Relaxed structures: Pnma YScO3(110) on R-3m MgB9N(0001)

1 cell of YScO3(110) on 2 of MgB9N(0001), with [001] along [1-210]; the film is strained by +1.1% and −2.6% in the plane and +0.5% along its normal. The learned potential PET-MAD placed the film on the substrate, for up to three pairs of terminations. DFT then relaxed up to 6 Å on each side of the interface, with the rest of the substrate held and the rest of the film rigid, and the same atoms of each slab alone.

The interface (108 B, 12 Mg, 12 N, 48 O, 16 Sc and 16 Y atoms), relaxed in r2SCAN+rVV10:
212
Lattice="5.4759 0 0 0 9.4845 0 0 0 51.84" pbc="T T F"
Mg 5.45 0.011 6.772
Mg 2.712 4.754 6.772
B 2.739 0.655 6.881
B 1.937 2.05 6.88
B 3.545 2.05 6.868
B 0.001 5.397 6.881
B 0.807 6.793 6.868
B 4.675 6.793 6.88
B 0.871 2.66 8.021
B 4.604 2.657 8.02
B 0 4.17 8.02
B 1.866 7.399 8.02
B 3.608 7.402 8.021
B 2.738 8.912 8.02
N 0.001 0 8.837
N 2.739 4.742 8.837
B 0.001 1.488 9.108
B 1.45 3.998 9.108
B 4.028 3.998 9.106
B 2.739 6.231 9.108
B 1.29 8.74 9.106
B 4.188 8.74 9.108
B 2.738 0.099 9.72
B 1.456 2.321 9.72
B 4.023 2.322 9.72
B 0 4.841 9.72
B 1.285 7.064 9.72
B 4.194 7.063 9.72
N 2.739 1.581 10.068
N 0.001 6.323 10.068
B 0.001 2.143 10.77
B 0.884 3.672 10.77
B 4.594 3.671 10.77
B 2.739 6.886 10.77
B 1.856 8.414 10.77
B 3.622 8.414 10.77
B 0 1.006 12.019
B 1.867 4.239 12.019
B 3.609 4.239 12.019
B 2.738 5.748 12.019
B 0.871 8.981 12.019
B 4.604 8.981 12.019
Mg 2.738 1.581 12.161
Mg 0 6.323 12.161
Mg 0 3.162 13.322
Mg 2.738 7.904 13.322
B 0.871 0.503 13.463
B 4.604 0.503 13.463
B 2.738 3.736 13.463
B 1.867 5.245 13.463
B 3.609 5.245 13.463
B 0 8.478 13.463
B 1.853 1.07 14.718
B 3.623 1.07 14.718
B 2.738 2.603 14.718
B 0.885 5.812 14.718
B 4.591 5.812 14.718
B 0 7.345 14.718
N 0 3.162 15.407
N 2.738 7.904 15.407
B 1.283 2.421 15.747
B 4.193 2.421 15.747
B 0 4.643 15.747
B 1.455 7.163 15.747
B 4.021 7.163 15.747
B 2.738 9.385 15.747
B 1.283 0.741 16.39
B 4.193 0.741 16.39
B 2.738 3.26 16.39
B 1.455 5.483 16.39
B 4.021 5.483 16.39
B 0 8.003 16.39
N 0 0 16.73
N 2.738 4.742 16.73
B 2.738 0.559 17.419
B 1.853 2.092 17.419
B 3.623 2.092 17.419
B 0 5.301 17.419
B 0.885 6.834 17.419
B 4.591 6.834 17.419
B 0.871 2.658 18.674
B 4.604 2.658 18.674
B 0 4.168 18.674
B 1.867 7.401 18.674
B 3.609 7.401 18.674
B 2.738 8.91 18.674
Mg 0 0 18.815
Mg 2.738 4.742 18.815
Mg 2.738 1.581 19.976
Mg 0 6.323 19.976
B 0 2.155 20.118
B 0.871 3.665 20.118
B 4.604 3.665 20.118
B 2.738 6.898 20.118
B 1.867 8.407 20.118
B 3.609 8.407 20.118
B 0.003 1.016 21.366
B 1.848 4.237 21.36
B 3.618 4.237 21.362
B 2.731 5.763 21.369
B 0.885 8.964 21.377
B 4.592 8.968 21.397
N 2.745 1.575 22.037
N 5.467 6.328 22.091
B 1.467 0.835 22.366
B 4.026 0.845 22.405
B 2.73 3.061 22.364
B 1.274 5.575 22.41
B 4.184 5.575 22.417
B 0.011 7.809 22.448
B 5.463 1.702 23.023
B 1.269 3.891 23.014
B 4.178 3.887 23.027
B 2.732 6.404 23.034
B 1.481 8.645 23.05
B 4.027 8.662 23.095
N 5.464 3.169 23.347
N 2.751 7.892 23.372
B 0.918 0.548 24.037
B 2.709 3.64 24.039
B 4.613 0.571 24.103
B 1.835 5.194 24.098
B 3.582 5.203 24.112
B 0.032 8.514 24.151
B 1.877 1.583 24.88
B 0.77 5.829 25.247
B 4.638 5.838 25.265
B 5.442 7.234 25.255
B 3.725 1.153 25.443
B 2.836 2.606 25.426
Mg 2.732 7.353 25.385
Mg 5.368 3.567 25.475
O 3.867 0.51 26.702
Y 0.621 0.512 26.84
O 1.979 8.231 26.963
O 5.37 2.815 27.299
Sc 3.447 2.358 27.814
Sc 0.822 6.761 27.842
O 1.811 1.145 28.531
O 2.675 3.92 28.712
Y 3.249 8.764 28.725
O 5.458 8.366 28.833
O 5.319 5.529 29.129
O 2.332 6.746 29.162
Y 0.64 3.449 29.283
O 4.419 1.446 29.489
Sc 3.464 5.259 30.029
Sc 0.65 0.477 30.18
O 2.313 8.926 30.758
Y 0.795 6.902 30.985
O 1.356 2.181 31.057
O 4.477 3.777 31.216
O 1.792 4.968 31.353
O 4.138 6.595 31.535
Y 3.481 1.827 31.566
O 5.073 9.358 31.823
Sc 0.665 3.563 32.437
Sc 3.402 8.305 32.438
O 1.696 7.263 33.026
O 2.692 0.563 33.337
Y 3.319 5.322 33.319
O 5.101 2.149 33.574
O 2.361 3.345 33.627
Y 0.579 0.171 33.885
O 5.43 4.927 33.87
O 4.434 7.713 34.176
Sc 3.403 1.931 34.763
Sc 0.664 6.672 34.763
O 2.371 5.632 35.352
Y 0.749 3.689 35.644
O 1.374 8.414 35.662
O 4.444 0.516 35.898
O 1.705 1.712 35.953
O 4.112 3.296 36.195
Y 3.487 8.022 36.208
O 5.109 6.08 36.502
Sc 0.665 0.298 37.089
Sc 3.402 5.04 37.09
O 1.696 3.998 37.678
Y 3.319 2.058 37.971
O 2.692 6.783 37.989
O 5.1 8.369 38.226
O 2.361 0.081 38.279
O 5.43 1.663 38.522
Y 0.579 6.391 38.537
O 4.434 4.449 38.828
Sc 0.664 3.407 39.415
Sc 3.403 8.152 39.415
O 2.351 2.353 39.993
Y 0.744 0.391 40.264
O 1.381 5.135 40.311
O 4.514 6.754 40.525
O 1.715 7.919 40.59
O 4.104 0.044 40.8
Y 3.5 4.818 40.836
O 5.087 2.784 41.119
Sc 3.398 1.777 41.643
Sc 0.728 6.5 41.826
O 1.71 0.724 42.302
Y 3.438 8.289 42.615
O 2.65 3.473 42.747
O 5.074 4.99 42.746
O 2.541 6.27 42.785
Y 0.469 2.977 43.227
O 5.463 7.843 43.19
O 4.516 1.122 43.356
Sc 3.524 4.887 43.914
Sc 0.864 9.466 43.967
O 2.674 8.923 44.621
O 1.247 1.774 44.954
O 4.31 3.499 45.031
Y 3.333 1.559 45.102

The strained slab of Pnma YScO3(110) alone (48 O, 16 Sc and 16 Y atoms), relaxed in r2SCAN+rVV10:
80
Lattice="5.4759 0 0 0 9.4845 0 0 0 32" pbc="T T F"
Y 0.606 0.586 6.836
O 1.59 8.137 6.88
O 3.996 0.38 6.961
O 5.427 2.711 7.31
Sc 3.619 2.172 7.958
Sc 0.818 6.755 8.013
O 1.807 1.041 8.574
O 2.745 3.8 8.723
Y 3.235 8.673 8.707
O 5.311 5.377 9.142
O 2.362 6.663 9.184
O 5.421 8.179 9.165
Y 0.723 3.348 9.313
O 4.469 1.42 9.62
Sc 3.49 5.142 10.092
Sc 0.682 0.38 10.282
O 2.371 8.86 10.808
O 1.392 2.107 11.126
Y 0.788 6.826 11.082
O 4.478 3.717 11.326
O 1.798 4.882 11.387
O 4.145 6.502 11.608
Y 3.506 1.758 11.668
O 5.112 9.282 11.931
Sc 0.689 3.486 12.509
Sc 3.426 8.228 12.509
O 1.72 7.186 13.097
O 2.716 0.486 13.408
Y 3.343 5.245 13.39
O 5.124 2.072 13.646
O 2.385 3.268 13.699
O 5.454 4.85 13.941
Y 0.603 0.094 13.956
O 4.458 7.636 14.247
Sc 3.427 1.855 14.834
Sc 0.688 6.595 14.834
O 2.395 5.555 15.423
Y 0.773 3.612 15.716
O 1.398 8.337 15.733
O 4.468 0.439 15.97
O 1.729 1.635 16.024
O 4.136 3.219 16.266
Y 3.51 7.945 16.279
O 5.132 6.003 16.573
Sc 0.689 0.221 17.16
Sc 3.426 4.963 17.161
O 1.72 3.921 17.749
Y 3.343 1.981 18.042
O 2.716 6.706 18.06
O 5.124 8.292 18.297
O 2.385 0.004 18.351
O 5.454 1.586 18.593
Y 0.603 6.314 18.608
O 4.458 4.372 18.899
Sc 0.688 3.33 19.486
Sc 3.427 8.075 19.486
O 2.375 2.276 20.064
Y 0.768 0.314 20.335
O 1.405 5.058 20.382
O 4.538 6.677 20.596
O 1.739 7.842 20.661
Y 3.524 4.741 20.907
O 4.127 9.452 20.871
O 5.11 2.707 21.19
Sc 3.422 1.7 21.714
Sc 0.751 6.423 21.897
O 1.734 0.647 22.373
Y 3.462 8.212 22.687
O 2.674 3.396 22.818
O 5.098 4.913 22.817
O 2.565 6.193 22.856
Y 0.493 2.9 23.299
O 0.011 7.766 23.262
O 4.54 1.045 23.428
Sc 3.548 4.81 23.985
Sc 0.888 9.389 24.038
O 2.698 8.846 24.692
O 1.271 1.697 25.025
O 4.334 3.422 25.102
Y 3.357 1.482 25.173

The interface (108 B, 12 Mg, 12 N, 48 O, 16 Sc and 16 Y atoms), relaxed in r2SCAN+rVV10:
212
Lattice="5.4759 0 0 0 9.4845 0 0 0 51.84" pbc="T T F"
Mg 5.45 0.011 6.689
Mg 2.712 4.754 6.689
B 2.739 0.655 6.799
B 1.937 2.05 6.798
B 3.545 2.05 6.786
B 0.001 5.397 6.799
B 0.807 6.793 6.786
B 4.675 6.793 6.798
B 0.871 2.66 7.938
B 4.604 2.657 7.937
B 0 4.17 7.937
B 1.866 7.399 7.937
B 3.608 7.402 7.938
B 2.738 8.912 7.937
N 0.001 0 8.754
N 2.739 4.742 8.754
B 0.001 1.488 9.025
B 1.45 3.998 9.026
B 4.028 3.998 9.024
B 2.739 6.231 9.025
B 1.29 8.74 9.024
B 4.188 8.74 9.026
B 2.738 0.099 9.638
B 1.456 2.321 9.637
B 4.023 2.322 9.637
B 0 4.841 9.638
B 1.285 7.064 9.637
B 4.194 7.063 9.637
N 2.739 1.581 9.985
N 0.001 6.323 9.985
B 0.001 2.143 10.688
B 0.884 3.672 10.688
B 4.594 3.671 10.687
B 2.739 6.886 10.688
B 1.856 8.414 10.687
B 3.622 8.414 10.688
B 0 1.006 11.936
B 1.867 4.239 11.936
B 3.609 4.239 11.936
B 2.738 5.748 11.936
B 0.871 8.981 11.936
B 4.604 8.981 11.936
Mg 2.738 1.581 12.078
Mg 0 6.323 12.078
Mg 0 3.162 13.239
Mg 2.738 7.904 13.239
B 0.871 0.503 13.38
B 4.604 0.503 13.38
B 2.738 3.736 13.38
B 1.867 5.245 13.38
B 3.609 5.245 13.38
B 0 8.478 13.38
B 1.853 1.07 14.635
B 3.623 1.07 14.635
B 2.738 2.603 14.635
B 0.885 5.812 14.635
B 4.591 5.812 14.635
B 0 7.345 14.635
N 0 3.162 15.324
N 2.738 7.904 15.324
B 1.283 2.421 15.664
B 4.193 2.421 15.664
B 0 4.643 15.664
B 1.455 7.163 15.664
B 4.021 7.163 15.664
B 2.738 9.385 15.664
B 1.283 0.741 16.307
B 4.193 0.741 16.307
B 2.738 3.26 16.307
B 1.455 5.483 16.307
B 4.021 5.483 16.307
B 0 8.003 16.307
N 0 0 16.647
N 2.738 4.742 16.647
B 2.738 0.559 17.336
B 1.853 2.092 17.336
B 3.623 2.092 17.336
B 0 5.301 17.336
B 0.885 6.834 17.336
B 4.591 6.834 17.336
B 0.871 2.658 18.591
B 4.604 2.658 18.591
B 0 4.168 18.591
B 1.867 7.401 18.591
B 3.609 7.401 18.591
B 2.738 8.91 18.591
Mg 0 0 18.732
Mg 2.738 4.742 18.732
Mg 2.738 1.581 19.893
Mg 0 6.323 19.893
B 0 2.155 20.035
B 0.871 3.665 20.035
B 4.604 3.665 20.035
B 2.738 6.898 20.035
B 1.867 8.407 20.035
B 3.609 8.407 20.035
B 5.47 1.028 21.282
B 1.855 4.221 21.312
B 3.635 4.229 21.321
B 2.746 5.754 21.293
B 0.877 8.991 21.263
B 4.587 8.978 21.276
N 2.736 1.589 22.007
N 0.003 6.319 21.961
B 1.446 0.847 22.315
B 4.02 0.834 22.32
B 1.281 5.58 22.306
B 4.204 5.592 22.335
B 5.474 7.8 22.285
B 2.751 3.07 22.367
B 2.726 6.436 22.948
B 1.446 8.639 22.894
B 4.02 8.618 22.934
B 5.464 1.671 22.951
B 1.276 3.905 22.996
B 4.221 3.932 23.021
N 2.725 7.911 23.23
N 0.002 3.15 23.333
B 4.582 0.439 23.989
B 0.828 0.46 23.992
B 2.744 3.77 24.046
B 1.831 5.285 23.974
B 0.017 8.381 23.96
B 3.62 5.349 24.056
B 3.473 1.024 25.081
B 1.859 1.091 25.13
B 2.709 2.442 25.115
B 0.861 5.802 25.247
Mg 2.263 8.259 25.226
B 4.243 6.45 25.317
B 0.156 7.344 25.323
Mg 5.423 2.575 25.399
O 0.712 4.864 26.324
O 3.45 6.604 26.536
Y 2.929 4.471 26.716
O 4.574 2.789 27.194
Sc 0.054 6.43 27.535
Sc 2.945 1.566 27.639
O 1.576 0.236 28.257
O 2.124 3.255 28.458
O 4.415 5.047 28.722
Y 2.83 7.961 28.651
O 1.679 6.1 28.81
O 4.943 7.739 29.031
Y 5.473 3.086 29.101
O 4.055 1.026 29.288
Sc 0.261 9.474 29.818
Sc 2.812 4.681 29.918
O 1.849 8.345 30.579
O 0.909 1.698 30.804
Y 0.203 6.495 30.802
O 3.907 3.274 31.052
O 1.116 4.468 31.076
Y 3.021 1.249 31.348
O 3.553 6.04 31.319
O 4.605 8.813 31.623
Sc 0.164 3.03 32.244
Sc 2.901 7.773 32.244
O 1.196 6.731 32.833
O 2.191 0.031 33.144
Y 2.818 4.79 33.125
O 4.599 1.617 33.381
O 1.861 2.813 33.434
O 4.929 4.395 33.677
Y 0.078 9.123 33.691
O 3.933 7.181 33.982
Sc 2.902 1.399 34.57
Sc 0.163 6.14 34.569
O 1.87 5.1 35.159
Y 0.248 3.157 35.451
O 0.873 7.882 35.469
O 3.943 9.469 35.705
O 1.204 1.179 35.76
O 3.611 2.763 36.001
Y 2.986 7.49 36.015
O 4.607 5.548 36.309
Sc 2.901 4.508 36.896
Sc 0.164 9.25 36.896
O 1.196 3.466 37.485
Y 2.818 1.526 37.777
O 2.191 6.251 37.796
O 4.599 7.837 38.033
O 1.861 9.033 38.086
O 4.929 1.13 38.329
Y 0.078 5.859 38.343
O 3.933 3.917 38.634
Sc 0.163 2.875 39.221
Sc 2.902 7.619 39.221
O 1.876 1.804 39.836
O 0.843 4.617 40.114
Y 0.274 9.424 40.099
O 3.937 6.157 40.238
O 1.196 7.425 40.455
Y 2.959 4.19 40.653
O 3.651 8.932 40.753
O 4.637 2.238 40.889
Sc 0.053 5.986 41.468
Sc 3.023 1.214 41.635
O 1.265 0.171 42.23
O 2.269 2.931 42.378
Y 2.584 7.657 42.538
O 4.497 4.572 42.59
O 1.751 5.671 42.654
Y 0.167 2.709 42.889
O 4.71 7.336 42.954
O 4.223 1.035 43.408
Sc 0.035 9.008 43.665
Sc 2.753 4.356 43.906
O 1.373 7.851 44.464
O 0.947 3.859 44.625
Y 0.109 5.864 44.584
O 3.636 5.489 45.174

The strained slab of Pnma YScO3(110) alone (48 O, 16 Sc and 16 Y atoms), relaxed in r2SCAN+rVV10:
80
Lattice="5.4759 0 0 0 9.4845 0 0 0 32" pbc="T T F"
O 0.944 5.143 6.585
Y 2.905 4.788 7.137
O 3.726 6.797 7.109
O 4.166 2.812 7.273
Sc 0.062 6.306 7.824
Sc 2.826 1.653 8.06
O 1.536 0.14 8.327
O 2.027 3.311 8.787
Y 2.952 7.95 8.843
O 4.526 4.989 9.073
O 1.796 6.09 9.141
Y 5.373 3.008 9.2
O 5.053 7.731 9.348
O 4.049 1.008 9.499
Sc 0.336 9.451 10.083
Sc 2.833 4.672 10.258
O 1.944 8.428 10.841
O 0.96 1.724 10.984
Y 0.267 6.481 11.08
O 3.978 3.234 11.278
O 1.237 4.503 11.485
Y 3.055 1.231 11.635
O 3.626 6.043 11.61
O 4.66 8.846 11.89
Sc 0.211 3.038 12.509
Sc 2.948 7.781 12.509
O 1.243 6.738 13.098
O 2.238 0.039 13.409
Y 2.865 4.798 13.39
O 4.647 1.624 13.646
O 1.908 2.821 13.699
O 4.976 4.403 13.942
Y 0.125 9.131 13.956
O 3.981 7.189 14.248
Sc 2.949 1.407 14.835
Sc 0.21 6.148 14.835
O 1.917 5.108 15.424
Y 0.295 3.165 15.716
O 0.92 7.89 15.734
O 1.252 1.187 16.025
O 3.99 9.476 15.97
O 3.659 2.771 16.267
Y 3.033 7.498 16.28
O 4.655 5.555 16.574
Sc 2.948 4.516 17.162
Sc 0.211 9.258 17.161
O 1.243 3.474 17.75
Y 2.865 1.534 18.042
O 2.238 6.259 18.061
O 4.647 7.844 18.298
O 1.908 9.041 18.351
O 4.976 1.138 18.594
Y 0.125 5.866 18.608
O 3.981 3.924 18.9
Sc 0.21 2.883 19.487
Sc 2.949 7.627 19.487
O 1.923 1.812 20.101
O 0.89 4.625 20.379
Y 0.321 9.432 20.364
O 3.985 6.165 20.504
O 1.243 7.433 20.72
Y 3.006 4.198 20.918
O 3.698 8.94 21.018
O 4.684 2.246 21.155
Sc 0.1 5.994 21.733
Sc 3.07 1.221 21.9
O 1.312 0.179 22.495
O 2.316 2.939 22.644
Y 2.631 7.664 22.803
O 4.544 4.579 22.855
O 1.798 5.679 22.919
Y 0.214 2.717 23.154
O 4.757 7.344 23.219
O 4.27 1.042 23.674
Sc 0.083 9.015 23.931
Sc 2.8 4.364 24.171
O 1.42 7.859 24.729
Y 0.156 5.872 24.85
O 0.994 3.867 24.89
O 3.683 5.497 25.439
